Relaxed structures from a DFT study of the etch step *In + *PH + HF(g) + H2O(g) → *In-F + *PH-H + H2O(g) (HF splitting its H-F bond over In and PH, with H2O as the proton's relay) on InP(100)-(2×2), ending in P dimers with one H each

They can include metastable forms and reference structures, such as a clean host or a free molecule. Learned potentials proposed many of the starting structures, and made any amorphous part.

A slab (FH11In32OP40), relaxed in r2SCAN+rVV10 with the first 36 atoms held:
85
Lattice="11.7716 0 0 0 11.7716 0 0 0 27.5" pbc="T T F"
H 9.888 3.954 6
H 4.827 4.875 6
H 4.002 9.84 6
H 10.712 10.761 6
P 0.841 0.858 6.992
P 7.988 2.084 6.992
P 6.727 6.744 6.992
P 2.102 7.97 6.992
P 9.548 3.659 7.342
P 5.167 5.169 7.342
P 3.662 9.545 7.342
P 11.052 11.055 7.342
In 8.865 0.208 8.516
In 11.735 2.735 8.516
In 6.096 2.969 8.502
In 8.619 5.86 8.502
In 2.979 6.093 8.516
In 5.849 8.621 8.516
In 0.21 8.854 8.502
In 2.733 11.746 8.502
P 4.414 1.471 9.81
P 10.3 7.357 9.81
P 1.471 4.414 9.851
P 7.357 10.3 9.851
P 7.357 4.414 10.139
P 1.471 10.3 10.139
P 10.3 1.471 10.177
P 4.414 7.357 10.177
In 0 0 11.48
In 5.886 0 11.48
In 2.943 2.943 11.48
In 8.829 2.943 11.48
In 0 5.886 11.48
In 5.886 5.886 11.48
In 2.943 8.829 11.48
In 8.829 8.829 11.48
P 4.463 4.347 12.942
P 10.249 4.484 12.943
P 10.354 10.231 12.95
P 4.361 10.368 12.949
P 1.541 1.417 12.959
P 7.288 1.521 12.955
P 7.427 7.307 12.954
P 1.402 7.412 12.961
In 0.005 2.96 14.25
In 2.941 5.871 14.255
In 5.889 8.842 14.253
In 8.828 11.759 14.253
In 2.966 0.003 14.591
In 5.859 2.939 14.575
In 8.857 5.895 14.581
In 11.743 8.821 14.596
P 10.282 1.494 15.628
P 4.441 7.332 15.632
P 1.469 4.417 15.661
P 7.365 10.294 15.66
P 7.35 4.419 16.096
P 1.471 10.298 16.138
P 4.413 1.478 16.176
P 10.299 7.353 16.188
In 11.705 0.268 17.326
In 3.015 8.561 17.326
In 8.884 2.762 17.361
In 2.69 3.014 17.376
In 0.252 5.815 17.387
In 5.854 6.109 17.382
In 8.567 8.88 17.384
In 6.108 11.684 17.355
P 11.054 3.654 18.546
P 3.675 5.167 18.535
P 5.154 9.535 18.525
P 9.565 11.049 18.523
P 7.997 0.836 18.83
P 0.84 2.087 18.892
P 2.117 6.735 18.891
P 6.716 7.981 18.912
F 7.754 4.522 19.366
H 10.708 3.967 19.881
H 4.004 4.844 19.873
H 4.802 9.864 19.856
H 9.894 10.756 19.868
H 7.859 3.972 20.171
H 8.082 2.118 20.735
O 8.1 2.961 21.248
H 7.398 2.889 21.902
